Relaxed crystal structures

CoSc5S4 (I4/m), relaxed in r2SCAN:
{"group": "I4/m", "cell": {"a": 8.279, "c": 5.3}, "sites": [["Co", "2a", 0, 0, 0], ["S", "8h", 0.1955, 0.4036, 0], ["Sc", "2b", 0, 0, 0.5], ["Sc", "8h", 0.2757, 0.0909, 0]]}

NiSc7S6 (R-3), relaxed in r2SCAN:
{"group": "R-3", "cell": {"a": 9.768, "c": 9.068}, "sites": [["Ni", "3a", 0, 0, 0], ["S", "18f", 0.4285, 0.1388, -0.0047], ["Sc", "3b", 0, 0, 0.5], ["Sc", "18f", 0.1815, 0.9548, 0.1601]]}

CuSc7S6 (R-3), relaxed in r2SCAN:
{"group": "R-3", "cell": {"a": 9.769, "c": 9.066}, "sites": [["Cu", "3a", 0, 0, 0], ["S", "18f", 0.4287, 0.141, -0.0026], ["Sc", "3b", 0, 0, 0.5], ["Sc", "18f", 0.1873, 0.9531, 0.1648]]}

NiSc6S6 (R-3), relaxed in r2SCAN:
{"group": "R-3", "cell": {"a": 9.774, "c": 9.049}, "sites": [["Ni", "3a", 0, 0, 0], ["S", "18f", 0.4233, 0.1365, -0.0002], ["Sc", "18f", 0.1816, 0.9515, 0.1642]]}

NiSc6S5 (C2/m), relaxed in r2SCAN:
{"group": "C2/m", "cell": {"a": 6.407, "b": 11.101, "c": 6.4, "beta": 109.72}, "sites": [["Ni", "2b", 0, 0.5, 0], ["S", "4g", 0, 0.1657, 0], ["S", "2c", 0, 0, 0.5], ["S", "4h", 0, 0.3273, 0.5], ["Sc", "4i", 0.2609, 0, 0.2416], ["Sc", "8j", 0.2382, 0.3401, 0.2388]]}

ScS (P63/mmc), relaxed in PBEsol:
{"group": "P6_3/mmc", "cell": {"a": 3.556, "c": 6.347}, "sites": [["Sc", "2a", 0, 0, 0], ["S", "2c", "1/3", "2/3", 0.25]]}

Sc2SiS (P63/mmc), relaxed in PBEsol:
{"group": "P6_3/mmc", "cell": {"a": 3.633, "c": 12.99}, "sites": [["Si", "2a", 0, 0, 0], ["S", "2d", "1/3", "2/3", 0.75], ["Sc", "4f", "1/3", "2/3", 0.1241]]}

Sc2AsS (P63/mmc), relaxed in PBEsol:
{"group": "P6_3/mmc", "cell": {"a": 3.704, "c": 12.603}, "sites": [["As", "2a", 0, 0, 0], ["S", "2d", "1/3", "2/3", 0.75], ["Sc", "4f", "1/3", "2/3", 0.1216]]}

Sc4GeS3 (Pnnm), relaxed in r2SCAN:
{"group": "Pnnm", "cell": {"a": 12.593, "b": 6.433, "c": 3.707}, "sites": [["Ge", "2a", 0, 0, 0], ["S", "2d", 0, 0.5, 0.5], ["S", "4g", 0.2506, 0.6663, 0], ["Sc", "4g", 0.1178, 0.3355, 0], ["Sc", "4g", 0.3797, 0.3306, 0]]}

Sc4GeSe3 (Pnnm), relaxed in r2SCAN:
{"group": "Pnnm", "cell": {"a": 12.937, "b": 6.673, "c": 3.843}, "sites": [["Ge", "2a", 0, 0, 0], ["Se", "2d", 0, 0.5, 0.5], ["Se", "4g", 0.2485, 0.6658, 0], ["Sc", "4g", 0.1173, 0.3242, 0], ["Sc", "4g", 0.3841, 0.3405, 0]]}

Sc4SnS3 (Pnnm), relaxed in r2SCAN:
{"group": "Pnnm", "cell": {"a": 12.944, "b": 6.646, "c": 3.683}, "sites": [["Sn", "2a", 0, 0, 0], ["S", "2d", 0, 0.5, 0.5], ["S", "4g", 0.2539, 0.6582, 0], ["Sc", "4g", 0.1194, 0.3503, 0], ["Sc", "4g", 0.3706, 0.306, 0]]}

Sc6GeS5 (P6322), relaxed in PBEsol:
{"group": "P6_322", "cell": {"a": 6.286, "c": 12.448}, "sites": [["Ge", "2c", "1/3", "2/3", 0.25], ["S", "2d", "1/3", "2/3", 0.75], ["S", "2b", 0, 0, 0.25], ["S", "6g", 0.3335, 0, 0], ["Sc", "12i", 0.6724, 0.0067, 0.1311]]}

Sc3GeS2 (P6322), relaxed in r2SCAN:
{"group": "P6_322", "cell": {"a": 6.472, "c": 12.659}, "sites": [["S", "2c", "1/3", "2/3", 0.25], ["Ge", "2d", "1/3", "2/3", 0.75], ["Ge", "2b", 0, 0, 0.25], ["S", "6g", 0.3343, 0, 0], ["Sc", "12i", 0.666, 0.9993, 0.1305]]}

Sc3GeS2 (P6322), relaxed in PBEsol:
{"group": "P6_322", "cell": {"a": 6.37, "c": 12.573}, "sites": [["S", "2c", "1/3", "2/3", 0.25], ["Ge", "2d", "1/3", "2/3", 0.75], ["Ge", "2b", 0, 0, 0.25], ["S", "6g", 0.3336, 0, 0], ["Sc", "12i", 0.6628, 0.996, 0.1293]]}

Sc2AsS (P63/mmc), relaxed in r2SCAN:
{"group": "P6_3/mmc", "cell": {"a": 3.759, "c": 12.689}, "sites": [["As", "2a", 0, 0, 0], ["S", "2d", "1/3", "2/3", 0.75], ["Sc", "4f", "1/3", "2/3", 0.1207]]}

Sc2AsS (I41/amd), relaxed in r2SCAN:
{"group": "I4_1/amd", "origin": 1, "cell": {"a": 5.349, "c": 10.7}, "sites": [["As", "4a", 0, 0, 0], ["S", "4b", 0, 0, 0.5], ["Sc", "8e", 0, 0, 0.2501]]}
